Relaxed structures from a DFT study of the reaction O-H* + GaMe3 → O-GaMe2* + CH4 (first ligand exchange) on hydroxylated monoclinic ZrO2(-111), with 2.3 terminal OH, 2.3 bridging OH and 2.3 H2O per nm²

They can include metastable forms and reference structures, such as a clean host or a free molecule. Learned potentials proposed many of the starting structures, and made any amorphous part.

A slab (H24O84Zr36), relaxed in r2SCAN+rVV10 with the first 54 atoms held:
144
Lattice="11.9703 0 0 -4.9808 11.1149 0 0 0 27.5" pbc="T T F"
H 5.86 0.413 6.001
H 0.212 4.119 6
H 6.529 7.819 6
H 2.756 1.686 6.136
H 9.077 5.382 6.142
H 3.428 9.094 6.138
O 3.111 2.58 6.241
H 2.304 3.185 6.204
O -2.541 6.278 6.242
H 8.622 6.88 6.203
O 3.781 9.988 6.242
H 2.974 10.592 6.203
O 6.649 0.411 6.551
O 0.999 4.117 6.552
O 7.317 7.815 6.551
H 7.423 2.475 6.791
H 1.771 6.178 6.792
H -3.879 9.885 6.791
O 7.936 3.178 7.227
O 2.284 6.882 7.227
O -3.366 10.587 7.227
O 10.723 0.509 7.805
O 5.073 4.215 7.805
O -0.578 7.92 7.805
O 4.259 0.51 7.94
O -1.391 4.214 7.941
O 4.928 7.92 7.941
Zr 9.599 2.321 8.351
Zr 3.822 2.596 8.441
Zr 3.948 6.026 8.35
Zr -1.828 6.301 8.441
Zr -1.702 9.731 8.35
Zr 4.492 10.006 8.441
O 8.315 0.715 8.514
O 2.665 4.42 8.515
O -2.986 8.125 8.513
Zr 6.312 0.16 8.611
O 1.773 2 8.565
Zr 0.662 3.865 8.612
O 8.094 5.705 8.568
Zr 6.982 7.569 8.611
O 2.442 9.41 8.565
Zr 0.514 0.441 8.912
Zr 6.833 4.146 8.912
Zr 1.183 7.851 8.911
O 5.869 2.146 9.228
O 0.219 5.851 9.228
O 6.539 9.556 9.228
O -0.573 2.288 9.497
O 5.747 5.994 9.497
O 0.096 9.698 9.497
O 8.567 3.174 9.825
O 2.917 6.88 9.825
O -2.733 10.584 9.825
O 3.771 2.894 10.494
O -1.879 6.599 10.494
O 4.441 10.303 10.494
O 6.674 0.198 10.878
O 1.024 3.903 10.879
O 7.344 7.608 10.879
O 0.222 0.334 11.048
O 6.541 4.039 11.048
O 0.891 7.744 11.048
Zr 5.516 2.042 11.401
Zr -0.134 5.748 11.401
Zr 6.186 9.452 11.401
O 4.249 0.457 11.66
Zr -0.256 2.344 11.66
O -1.401 4.162 11.66
Zr 6.064 6.049 11.66
O 4.919 7.867 11.66
Zr 0.414 9.754 11.66
O 9.736 1.735 11.839
Zr 8.588 3.556 11.846
O 4.086 5.44 11.839
Zr 2.938 7.261 11.846
O -1.564 9.145 11.839
Zr -2.713 10.966 11.846
Zr 8.471 0.149 12.078
Zr 2.82 3.854 12.078
Zr -2.83 7.559 12.078
O 1.788 1.858 12.449
O 8.108 5.563 12.449
O 2.458 9.268 12.449
O 7.31 1.997 12.612
O 1.659 5.702 12.612
O -3.991 9.407 12.612
O 4.569 3.004 12.986
O -1.082 6.709 12.986
O 5.238 10.414 12.986
O -0.25 2.696 13.691
O 6.069 6.401 13.691
O 0.419 10.106 13.69
O 8.911 3.608 14.003
O 3.26 7.313 14.003
O -2.39 11.018 14.003
O 8.116 0.043 14.238
O 2.466 3.748 14.238
O -3.184 7.453 14.238
Zr 1.501 1.75 14.591
Zr 7.821 5.455 14.591
Zr 2.17 9.161 14.591
O 0.247 0.187 14.941
Zr 7.671 2.023 14.867
O 6.567 3.892 14.942
Zr 2.02 5.728 14.868
O 0.917 7.597 14.942
Zr -3.63 9.432 14.867
O 5.663 1.469 14.954
Zr 4.514 3.301 15.033
O 0.012 5.174 14.955
Zr -1.137 7.006 15.033
O 6.332 8.879 14.954
Zr 5.184 10.711 15.033
Zr -1.272 3.579 15.163
Zr 5.048 7.284 15.162
Zr -0.602 10.989 15.162
O 9.719 1.677 15.553
O 4.069 5.381 15.553
O -1.581 9.086 15.554
O 3.262 1.687 15.693
O -2.389 5.392 15.693
O 3.932 9.098 15.692
O 0.403 2.73 16.272
O 6.723 6.436 16.272
O 1.073 10.142 16.272
H 0.916 3.44 16.699
H 7.236 7.147 16.698
H 1.586 10.854 16.697
O 7.321 1.734 16.925
O 1.67 5.44 16.925
O -3.981 9.145 16.925
O 5.217 3.296 17.244
O -0.434 7 17.244
O 5.887 10.707 17.244
H 6.017 2.686 17.279
H 0.368 6.391 17.279
H 6.687 10.096 17.279
H 11.231 0.482 17.352
H 5.579 4.186 17.355
H -0.073 7.891 17.356
H 8.11 1.724 17.476
H 2.459 5.432 17.476
H -3.192 9.137 17.475

A slab (C3GaH33O84Zr36), relaxed in r2SCAN+rVV10 with the first 54 atoms held:
157
Lattice="11.9703 0 0 -4.9808 11.1149 0 0 0 27.5" pbc="T T F"
H 5.86 0.413 6.001
H 0.212 4.119 6
H 6.529 7.819 6
H 2.756 1.686 6.136
H 9.077 5.382 6.142
H 3.428 9.094 6.138
O 3.111 2.58 6.241
H 2.304 3.185 6.204
O -2.541 6.278 6.242
H 8.622 6.88 6.203
O 3.781 9.988 6.242
H 2.974 10.592 6.203
O 6.649 0.411 6.551
O 0.999 4.117 6.552
O 7.317 7.815 6.551
H 7.423 2.475 6.791
H 1.771 6.178 6.792
H -3.879 9.885 6.791
O 7.936 3.178 7.227
O 2.284 6.882 7.227
O -3.366 10.587 7.227
O 10.723 0.509 7.805
O 5.073 4.215 7.805
O -0.578 7.92 7.805
O 4.259 0.51 7.94
O -1.391 4.214 7.941
O 4.928 7.92 7.941
Zr 9.599 2.321 8.351
Zr 3.822 2.596 8.441
Zr 3.948 6.026 8.35
Zr -1.828 6.301 8.441
Zr -1.702 9.731 8.35
Zr 4.492 10.006 8.441
O 8.315 0.715 8.514
O 2.665 4.42 8.515
O -2.986 8.125 8.513
Zr 6.312 0.16 8.611
O 1.773 2 8.565
Zr 0.662 3.865 8.612
O 8.094 5.705 8.568
Zr 6.982 7.569 8.611
O 2.442 9.41 8.565
Zr 0.514 0.441 8.912
Zr 6.833 4.146 8.912
Zr 1.183 7.851 8.911
O 5.869 2.146 9.228
O 0.219 5.851 9.228
O 6.539 9.556 9.228
O -0.573 2.288 9.497
O 5.747 5.994 9.497
O 0.096 9.698 9.497
O 8.567 3.174 9.825
O 2.917 6.88 9.825
O -2.733 10.584 9.825
O 3.78 2.912 10.486
O -1.873 6.616 10.497
O 4.451 10.328 10.491
O 6.681 0.2 10.877
O 1.027 3.922 10.883
O 7.352 7.614 10.881
O 6.54 4.044 11.049
O 0.216 0.336 11.052
O 0.892 7.747 11.05
Zr 5.524 2.042 11.396
Zr -0.143 5.755 11.401
Zr 6.191 9.456 11.399
O 4.245 0.459 11.618
O -1.411 4.161 11.616
O 4.912 7.864 11.586
Zr -0.257 2.357 11.677
Zr 6.063 6.059 11.655
Zr 0.409 9.764 11.666
Zr 8.592 3.558 11.849
Zr 2.947 7.284 11.835
Zr -2.714 10.977 11.838
O 9.753 1.728 11.891
O 4.093 5.448 11.876
O -1.558 9.148 11.861
Zr 8.472 0.141 12.08
Zr 2.825 3.852 12.065
Zr -2.826 7.564 12.092
O 1.789 1.874 12.421
O 8.103 5.571 12.437
O 2.448 9.282 12.441
O 7.315 1.999 12.602
O 1.664 5.72 12.632
O -3.985 9.412 12.61
O 4.55 2.964 12.977
O -1.088 6.668 13.002
O 5.188 10.299 13
O -0.214 2.814 13.697
O 6.1 6.526 13.682
O 0.438 10.172 13.694
O 8.94 3.635 14.005
O 3.292 7.358 13.979
O -2.347 11.055 13.981
O 8.121 0.064 14.249
O 2.476 3.765 14.228
O -3.191 7.485 14.252
O 0.191 0.21 14.629
Zr 1.513 1.753 14.562
Zr 7.833 5.476 14.562
Zr 2.184 9.191 14.584
O 6.547 3.916 14.782
Zr 2.038 5.761 14.788
Zr -3.602 9.496 14.845
Zr 7.683 2.054 14.854
O 0.934 7.615 14.898
O 5.684 1.491 15.023
Zr 4.52 3.318 15.017
Zr 5.208 10.747 15.038
O 0.082 5.18 15.106
Zr -1.119 7.036 15.062
Zr -1.26 3.605 15.216
Zr 5.061 7.319 15.177
O 6.418 8.902 15.213
Zr -0.602 11.015 15.185
O 9.735 1.695 15.507
O 4.015 5.433 15.54
O -1.548 9.073 15.496
O -2.389 5.431 15.646
O 3.276 1.726 15.678
O 3.942 9.111 15.693
O 0.407 2.562 16.247
O 6.637 6.268 16.281
O 1.072 10.127 16.283
O -3.574 10.291 16.785
H 1.592 10.794 16.756
O 7.409 2.021 16.928
H 0.936 3.018 16.91
H 7.149 6.746 16.949
O 1.733 5.79 17.045
H 11.056 0.856 17.226
H 6.101 2.918 17.248
O 5.28 3.502 17.181
H 5.622 4.411 17.18
H 0.862 6.283 17.249
O -0.521 7.022 17.237
H 6.95 10.676 17.165
O 5.984 11.008 17.164
H -0.3 7.945 17.424
H -3.015 9.864 17.439
H 8.199 2.04 17.476
H -0.731 4.209 17.604
H -3.361 7.622 17.629
H 9.443 4.082 17.735
H 2.416 6.035 17.676
C -1.6 4.319 18.264
C 8.692 7.248 18.657
Ga -1.57 6.243 18.817
H 7.829 6.612 18.875
H -1.461 3.607 19.081
H -3.342 8.116 19.318
H 0.62 6.154 20.19
C -0.325 6.697 20.283
H -0.097 7.766 20.305
H -0.748 6.439 21.256

A slab (C3GaH33O84Zr36), relaxed in r2SCAN+rVV10 with the first 54 atoms held:
157
Lattice="11.9703 0 0 -4.9808 11.1149 0 0 0 27.5" pbc="T T F"
H 5.86 0.413 6.001
H 0.212 4.119 6
H 6.529 7.819 6
H 2.756 1.686 6.136
H 9.077 5.382 6.142
H 3.428 9.094 6.138
O 3.111 2.58 6.241
H 2.304 3.185 6.204
O -2.541 6.278 6.242
H 8.622 6.88 6.203
O 3.781 9.988 6.242
H 2.974 10.592 6.203
O 6.649 0.411 6.551
O 0.999 4.117 6.552
O 7.317 7.815 6.551
H 7.423 2.475 6.791
H 1.771 6.178 6.792
H -3.879 9.885 6.791
O 7.936 3.178 7.227
O 2.284 6.882 7.227
O -3.366 10.587 7.227
O 10.723 0.509 7.805
O 5.073 4.215 7.805
O -0.578 7.92 7.805
O 4.259 0.51 7.94
O -1.391 4.214 7.941
O 4.928 7.92 7.941
Zr 9.599 2.321 8.351
Zr 3.822 2.596 8.441
Zr 3.948 6.026 8.35
Zr -1.828 6.301 8.441
Zr -1.702 9.731 8.35
Zr 4.492 10.006 8.441
O 8.315 0.715 8.514
O 2.665 4.42 8.515
O -2.986 8.125 8.513
Zr 6.312 0.16 8.611
O 1.773 2 8.565
Zr 0.662 3.865 8.612
O 8.094 5.705 8.568
Zr 6.982 7.569 8.611
O 2.442 9.41 8.565
Zr 0.514 0.441 8.912
Zr 6.833 4.146 8.912
Zr 1.183 7.851 8.911
O 5.869 2.146 9.228
O 0.219 5.851 9.228
O 6.539 9.556 9.228
O -0.573 2.288 9.497
O 5.747 5.994 9.497
O 0.096 9.698 9.497
O 8.567 3.174 9.825
O 2.917 6.88 9.825
O -2.733 10.584 9.825
O 3.772 2.893 10.492
O -1.877 6.6 10.498
O 4.44 10.306 10.491
O 6.674 0.198 10.875
O 1.024 3.914 10.887
O 7.347 7.606 10.882
O 0.218 0.336 11.049
O 6.54 4.039 11.048
O 0.893 7.743 11.05
Zr 5.521 2.039 11.4
Zr -0.145 5.753 11.407
Zr 6.19 9.456 11.399
O -1.406 4.161 11.649
O 4.918 7.868 11.643
O 4.249 0.457 11.655
Zr -0.26 2.351 11.673
Zr 6.064 6.05 11.657
Zr 0.413 9.756 11.661
O 9.738 1.735 11.848
O 4.08 5.442 11.838
Zr 2.945 7.274 11.836
O -1.561 9.142 11.84
Zr -2.713 10.963 11.843
Zr 8.589 3.553 11.85
Zr 8.47 0.148 12.076
Zr 2.826 3.847 12.069
Zr -2.824 7.558 12.089
O 1.784 1.859 12.437
O 8.105 5.563 12.448
O 2.454 9.274 12.446
O 7.309 1.996 12.609
O 1.662 5.709 12.636
O -3.988 9.408 12.605
O 4.566 2.996 12.984
O -1.076 6.689 13.003
O 5.227 10.402 12.979
O -0.249 2.727 13.708
O 6.053 6.403 13.686
O 0.419 10.109 13.693
O 8.917 3.602 14.012
O 3.265 7.327 13.986
O -2.381 11.019 13.996
O 8.111 0.044 14.238
O 2.469 3.745 14.233
O -3.189 7.465 14.238
Zr 1.504 1.738 14.571
Zr 7.816 5.46 14.575
Zr 2.168 9.169 14.594
Zr 2.026 5.739 14.795
O 0.239 0.176 14.883
Zr 7.675 2.028 14.869
O 6.556 3.901 14.918
O 6.326 8.874 14.949
Zr -3.629 9.436 14.866
O 5.664 1.476 14.964
Zr 4.513 3.297 15.032
O 0.926 7.593 14.96
Zr 5.181 10.714 15.028
O 0.059 5.157 15.057
Zr -1.132 7.018 15.082
Zr -1.277 3.576 15.218
Zr 5.046 7.296 15.163
Zr -0.601 10.991 15.169
O 9.726 1.666 15.533
O -2.387 5.408 15.63
O 4.007 5.395 15.569
O -1.578 9.097 15.55
O 3.26 1.686 15.691
O 3.926 9.094 15.695
O 0.432 2.625 16.262
O 6.713 6.431 16.268
O 1.083 10.153 16.267
H 7.223 7.138 16.703
H 1.598 10.849 16.712
H 0.959 3.208 16.822
O 7.342 1.813 16.928
O -3.991 9.201 16.914
O 1.676 5.658 17.04
O 5.215 3.314 17.234
H 0.806 6.142 17.245
O -0.591 6.911 17.248
O 5.88 10.73 17.222
H 6.034 2.723 17.269
H 6.69 10.129 17.269
H 11.198 0.512 17.354
H 5.55 4.211 17.37
H 8.125 1.863 17.486
H -0.357 7.815 17.497
H -3.247 9.138 17.52
H -1.046 3.741 17.706
H 9.177 4.198 17.723
H 2.326 5.858 17.72
C -1.866 4.172 18.298
H 8.318 7.18 18.75
Ga -1.351 5.994 18.946
H 9.975 3.479 19.134
C -2.813 7.225 19.447
H -2.465 8.262 19.503
H 0.993 5.215 19.781
H 0.846 6.976 19.935
C 0.308 6.028 20.04
H 8.769 6.975 20.438
H 0.074 5.919 21.102

A slab (C3GaH33O84Zr36), relaxed in r2SCAN+rVV10 with the first 54 atoms held:
157
Lattice="11.9703 0 0 -4.9808 11.1149 0 0 0 27.5" pbc="T T F"
H 5.86 0.413 6.001
H 0.212 4.119 6
H 6.529 7.819 6
H 2.756 1.686 6.136
H 9.077 5.382 6.142
H 3.428 9.094 6.138
O 3.111 2.58 6.241
H 2.304 3.185 6.204
O -2.541 6.278 6.242
H 8.622 6.88 6.203
O 3.781 9.988 6.242
H 2.974 10.592 6.203
O 6.649 0.411 6.551
O 0.999 4.117 6.552
O 7.317 7.815 6.551
H 7.423 2.475 6.791
H 1.771 6.178 6.792
H -3.879 9.885 6.791
O 7.936 3.178 7.227
O 2.284 6.882 7.227
O -3.366 10.587 7.227
O 10.723 0.509 7.805
O 5.073 4.215 7.805
O -0.578 7.92 7.805
O 4.259 0.51 7.94
O -1.391 4.214 7.941
O 4.928 7.92 7.941
Zr 9.599 2.321 8.351
Zr 3.822 2.596 8.441
Zr 3.948 6.026 8.35
Zr -1.828 6.301 8.441
Zr -1.702 9.731 8.35
Zr 4.492 10.006 8.441
O 8.315 0.715 8.514
O 2.665 4.42 8.515
O -2.986 8.125 8.513
Zr 6.312 0.16 8.611
O 1.773 2 8.565
Zr 0.662 3.865 8.612
O 8.094 5.705 8.568
Zr 6.982 7.569 8.611
O 2.442 9.41 8.565
Zr 0.514 0.441 8.912
Zr 6.833 4.146 8.912
Zr 1.183 7.851 8.911
O 5.869 2.146 9.228
O 0.219 5.851 9.228
O 6.539 9.556 9.228
O -0.573 2.288 9.497
O 5.747 5.994 9.497
O 0.096 9.698 9.497
O 8.567 3.174 9.825
O 2.917 6.88 9.825
O -2.733 10.584 9.825
O 3.784 2.919 10.485
O -1.869 6.623 10.495
O 4.453 10.335 10.49
O 6.683 0.203 10.875
O 1.029 3.923 10.882
O 7.354 7.614 10.88
O 6.539 4.045 11.05
O 0.215 0.337 11.051
O 0.892 7.748 11.051
Zr 5.526 2.042 11.394
Zr -0.142 5.754 11.398
Zr 6.192 9.458 11.396
O 4.243 0.458 11.598
O -1.412 4.159 11.599
O 4.911 7.865 11.577
Zr -0.258 2.36 11.678
Zr 6.062 6.061 11.659
Zr 0.41 9.767 11.664
Zr 8.592 3.562 11.85
Zr 2.948 7.289 11.833
Zr -2.713 10.979 11.836
O 9.756 1.731 11.902
O 4.096 5.449 11.887
O -1.552 9.145 11.879
Zr 8.471 0.146 12.08
Zr 2.825 3.851 12.063
Zr -2.827 7.562 12.089
O 1.786 1.876 12.415
O 8.102 5.575 12.437
O 2.451 9.288 12.436
O 7.317 2.003 12.602
O 1.667 5.722 12.628
O -3.982 9.414 12.607
O 4.542 2.942 12.979
O -1.104 6.632 13.003
O 5.186 10.297 12.997
O -0.201 2.848 13.702
O 6.107 6.549 13.685
O 0.458 10.224 13.685
O 8.954 3.648 14.006
O 3.305 7.371 13.979
O -2.339 11.068 13.975
O 2.472 3.77 14.223
O 8.125 0.076 14.252
O -3.187 7.49 14.251
O 0.196 0.212 14.607
Zr 1.523 1.76 14.556
Zr 7.838 5.484 14.562
Zr 2.188 9.198 14.576
O 6.544 3.928 14.734
Zr 2.045 5.779 14.771
O 0.903 7.632 14.766
Zr -3.602 9.504 14.837
Zr 7.694 2.072 14.858
Zr 4.527 3.33 15.013
Zr 5.211 10.753 15.029
O 5.706 1.502 15.082
Zr -1.112 7.051 15.053
Zr -1.249 3.613 15.227
O 0.122 5.193 15.195
Zr 5.061 7.327 15.184
O 6.423 8.905 15.217
Zr -0.595 11.03 15.179
O 9.746 1.703 15.498
O 4.024 5.411 15.509
O -1.548 9.088 15.479
O -2.377 5.437 15.65
O 3.278 1.735 15.679
O 3.947 9.128 15.682
O 0.394 2.516 16.245
O 6.631 6.261 16.285
O 1.05 10.08 16.283
O -3.569 10.298 16.781
H 1.582 10.686 16.815
O 7.48 2.215 16.928
H 0.879 2.854 17.001
O 1.958 6.425 16.951
H 7.145 6.726 16.961
H 5.611 4.493 17.137
H 11.08 0.874 17.18
H 6.138 3.023 17.248
O 5.293 3.574 17.169
H 1.006 6.7 17.202
O -0.478 7.164 17.219
H 6.95 10.68 17.16
O 5.99 11.025 17.154
H -0.375 8.116 17.356
H -3.006 9.872 17.432
H 8.266 2.188 17.479
H -0.519 4.434 17.501
H -3.337 7.59 17.63
H 2.4 5.984 17.68
H 9.697 4.095 17.771
C -1.333 4.412 18.234
C 8.727 7.189 18.647
Ga -1.457 6.327 18.809
H 7.926 6.463 18.818
H -1.061 3.7 19.016
H -3.401 8.02 19.339
H 0.745 6.462 20.171
C -0.261 6.876 20.283
H -0.167 7.964 20.339
H -0.643 6.535 21.248

A slab (C3GaH33O84Zr36), relaxed in r2SCAN+rVV10 with the first 54 atoms held:
157
Lattice="11.9703 0 0 -4.9808 11.1149 0 0 0 27.5" pbc="T T F"
H 5.86 0.413 6.001
H 0.212 4.119 6
H 6.529 7.819 6
H 2.756 1.686 6.136
H 9.077 5.382 6.142
H 3.428 9.094 6.138
O 3.111 2.58 6.241
H 2.304 3.185 6.204
O -2.541 6.278 6.242
H 8.622 6.88 6.203
O 3.781 9.988 6.242
H 2.974 10.592 6.203
O 6.649 0.411 6.551
O 0.999 4.117 6.552
O 7.317 7.815 6.551
H 7.423 2.475 6.791
H 1.771 6.178 6.792
H -3.879 9.885 6.791
O 7.936 3.178 7.227
O 2.284 6.882 7.227
O -3.366 10.587 7.227
O 10.723 0.509 7.805
O 5.073 4.215 7.805
O -0.578 7.92 7.805
O 4.259 0.51 7.94
O -1.391 4.214 7.941
O 4.928 7.92 7.941
Zr 9.599 2.321 8.351
Zr 3.822 2.596 8.441
Zr 3.948 6.026 8.35
Zr -1.828 6.301 8.441
Zr -1.702 9.731 8.35
Zr 4.492 10.006 8.441
O 8.315 0.715 8.514
O 2.665 4.42 8.515
O -2.986 8.125 8.513
Zr 6.312 0.16 8.612
O 1.773 2 8.566
Zr 0.662 3.864 8.612
O 8.094 5.704 8.568
Zr 6.982 7.569 8.612
O 2.442 9.41 8.565
Zr 0.514 0.441 8.912
Zr 6.834 4.146 8.912
Zr 1.183 7.85 8.912
O 5.869 2.146 9.228
O 0.219 5.851 9.228
O 6.539 9.556 9.228
O -0.573 2.288 9.497
O 5.747 5.994 9.497
O 0.096 9.698 9.497
O 8.567 3.174 9.825
O 2.917 6.88 9.825
O -2.733 10.584 9.825
O 3.774 2.896 10.496
O -1.881 6.599 10.493
O 4.44 10.3 10.492
O 6.675 0.21 10.878
O 1.023 3.901 10.879
O 7.345 7.603 10.879
O 0.221 0.334 11.047
O 0.887 7.744 11.046
O 6.544 4.036 11.051
Zr 5.516 2.042 11.4
Zr -0.136 5.748 11.4
Zr 6.187 9.45 11.397
O 4.246 0.459 11.646
Zr -0.257 2.343 11.659
O -1.406 4.162 11.661
Zr 6.066 6.047 11.663
O 4.923 7.865 11.666
Zr 0.41 9.758 11.66
O 9.728 1.738 11.839
O 4.087 5.437 11.838
Zr 2.937 7.264 11.842
O -1.562 9.143 11.847
Zr -2.712 10.964 11.848
Zr 8.587 3.557 11.852
Zr 8.469 0.151 12.076
Zr 2.821 3.855 12.076
Zr -2.831 7.555 12.082
O 1.789 1.856 12.446
O 2.45 9.275 12.432
O 8.109 5.559 12.46
O 7.297 1.999 12.643
O 1.662 5.703 12.602
O -3.988 9.404 12.608
O 4.582 2.998 12.999
O -1.085 6.704 12.983
O 5.239 10.417 12.974
O -0.254 2.699 13.684
O 6.072 6.373 13.695
O 0.423 10.148 13.69
O 8.883 3.606 14.017
O 3.26 7.33 13.986
O -2.379 11.013 14.006
O 8.12 0.042 14.227
O 2.461 3.749 14.228
O -3.183 7.45 14.243
Zr 1.499 1.752 14.584
Zr 7.814 5.451 14.616
Zr 2.175 9.161 14.577
Zr 2.02 5.736 14.849
O 0.251 0.186 14.928
Zr 7.654 2.011 14.88
O 0.009 5.173 14.946
O 0.912 7.595 14.902
O 6.338 8.881 14.928
Zr -3.626 9.433 14.865
Zr 4.503 3.315 15.037
Zr -1.134 7.004 15.032
Zr 5.192 10.707 15.017
O 5.674 1.482 15.067
O 6.573 3.876 15.091
Zr -1.272 3.583 15.159
Zr 5.048 7.291 15.154
Zr -0.599 10.974 15.193
O 9.737 1.677 15.538
O 4.07 5.404 15.489
O -1.575 9.086 15.558
O 3.257 1.694 15.675
O -2.388 5.393 15.695
O 3.939 9.1 15.681
O 1.094 10.077 16.245
O 0.404 2.737 16.262
O 6.721 6.467 16.27
H 0.919 3.451 16.684
H 7.229 7.178 16.701
H 1.635 10.758 16.689
O 1.692 5.427 16.901
O -3.988 9.156 16.918
O 7.568 1.381 16.959
H 8.507 1.259 17.158
O -0.41 7.002 17.23
O 5.882 10.714 17.226
O 4.667 3.513 17.328
H 0.387 6.39 17.273
H 6.675 10.092 17.273
H 11.238 0.482 17.352
H 2.484 5.371 17.445
H -0.05 7.892 17.354
H -3.213 9.155 17.489
H 5.343 4.161 17.571
H 4.29 0.991 17.785
H 4.865 2.712 17.848
H 7.271 3.995 18.361
C 4.918 0.734 18.649
H 0.056 10.762 18.642
Ga 6.789 1.483 18.849
H 3.017 10.348 19.203
C 7.02 3.419 19.26
H 4.322 0.982 19.533
C 7.999 0.194 19.723
H 6.147 3.881 19.731
H 9.031 0.554 19.75
H 7.855 3.55 19.952
H 7.694 0.01 20.756

A slab (C2GaH29O84Zr36), relaxed in r2SCAN+rVV10 with the first 54 atoms held:
152
Lattice="11.9703 0 0 -4.9808 11.1149 0 0 0 27.5" pbc="T T F"
H 5.86 0.413 6.001
H 0.212 4.119 6
H 6.529 7.819 6
H 2.756 1.686 6.136
H 9.077 5.382 6.142
H 3.428 9.094 6.138
O 3.111 2.58 6.241
H 2.304 3.185 6.204
O -2.541 6.278 6.242
H 8.622 6.88 6.203
O 3.781 9.988 6.242
H 2.974 10.592 6.203
O 6.649 0.411 6.551
O 0.999 4.117 6.552
O 7.317 7.815 6.551
H 7.423 2.475 6.791
H 1.771 6.178 6.792
H -3.879 9.885 6.791
O 7.936 3.178 7.227
O 2.284 6.882 7.227
O -3.366 10.587 7.227
O 10.723 0.509 7.805
O 5.073 4.215 7.805
O -0.578 7.92 7.805
O 4.259 0.51 7.94
O -1.391 4.214 7.941
O 4.928 7.92 7.941
Zr 9.599 2.321 8.351
Zr 3.822 2.596 8.441
Zr 3.948 6.026 8.35
Zr -1.828 6.301 8.441
Zr -1.702 9.731 8.35
Zr 4.492 10.006 8.441
O 8.315 0.715 8.514
O 2.665 4.42 8.515
O -2.986 8.125 8.513
Zr 6.312 0.16 8.611
O 1.773 2 8.565
Zr 0.662 3.865 8.612
O 8.094 5.705 8.568
Zr 6.982 7.569 8.611
O 2.442 9.41 8.565
Zr 0.514 0.441 8.912
Zr 6.833 4.146 8.912
Zr 1.183 7.851 8.911
O 5.869 2.146 9.228
O 0.219 5.851 9.228
O 6.539 9.556 9.228
O -0.573 2.288 9.497
O 5.747 5.994 9.497
O 0.096 9.698 9.497
O 8.567 3.174 9.825
O 2.917 6.88 9.825
O -2.733 10.584 9.825
O 3.773 2.896 10.492
O -1.878 6.605 10.498
O 4.441 10.306 10.493
O 6.676 0.197 10.877
O 1.024 3.913 10.881
O 7.346 7.607 10.883
O 0.219 0.333 11.048
O 6.541 4.04 11.048
O 0.893 7.743 11.051
Zr 5.519 2.041 11.399
Zr -0.143 5.753 11.409
Zr 6.189 9.452 11.4
O -1.407 4.162 11.645
O 4.249 0.458 11.654
Zr -0.258 2.349 11.659
Zr 6.065 6.052 11.66
O 4.917 7.868 11.651
Zr 0.415 9.755 11.66
O 9.738 1.734 11.846
Zr 8.588 3.555 11.848
O 4.082 5.443 11.84
Zr 2.941 7.266 11.844
O -1.561 9.145 11.844
Zr -2.712 10.966 11.842
Zr 8.471 0.147 12.079
Zr 2.821 3.853 12.071
Zr -2.821 7.555 12.091
O 1.784 1.864 12.433
O 8.106 5.563 12.451
O 2.459 9.27 12.45
O 7.309 1.996 12.61
O 1.656 5.704 12.634
O -3.988 9.405 12.61
O 4.565 2.999 12.983
O -1.08 6.692 13.003
O 5.232 10.403 12.985
O -0.247 2.729 13.689
O 6.063 6.409 13.69
O 0.428 10.114 13.688
O 8.916 3.604 14.005
O 3.26 7.319 13.998
O -2.388 11.034 13.989
O 8.118 0.047 14.243
O 2.468 3.75 14.232
O -3.187 7.455 14.252
Zr 1.505 1.75 14.571
Zr 7.82 5.458 14.587
Zr 2.168 9.164 14.595
Zr 2.007 5.732 14.84
O 0.24 0.187 14.899
Zr 7.672 2.029 14.868
O 6.56 3.9 14.924
Zr -3.629 9.442 14.859
O 5.666 1.48 14.96
Zr 4.514 3.302 15.027
O 0.028 5.173 15.041
O 0.926 7.59 14.965
O 6.331 8.88 14.966
Zr 5.184 10.712 15.032
Zr -1.144 7.014 15.089
Zr -1.272 3.568 15.186
Zr 5.045 7.291 15.164
Zr -0.605 10.998 15.156
O -1.581 9.118 15.518
O 9.725 1.677 15.556
O 4.043 5.395 15.566
O 3.262 1.692 15.689
O -2.398 5.384 15.684
O 3.927 9.099 15.696
O 0.422 2.664 16.249
O 6.714 6.43 16.274
O 1.068 10.148 16.27
H 0.947 3.339 16.71
H 7.231 7.134 16.706
H 1.581 10.848 16.71
O 7.33 1.789 16.929
O -3.956 9.184 16.92
O 1.766 5.31 16.982
O 5.221 3.335 17.238
O -0.625 7.126 17.224
O 5.905 10.735 17.233
H 11.235 0.517 17.335
H 6.023 2.724 17.279
H 5.59 4.225 17.328
H -0.246 8.01 17.318
H 6.711 10.133 17.276
H 2.641 5.293 17.389
H 8.116 1.791 17.485
H -3.162 9.151 17.461
H -1.643 4.348 17.823
Ga 0.373 5.87 18.279
C -0.864 4.376 18.593
H -0.378 3.402 18.658
H 1.923 7.724 19.104
H -1.388 4.55 19.536
C 1.41 6.89 19.59
H 2.166 6.269 20.075
H 0.772 7.3 20.375
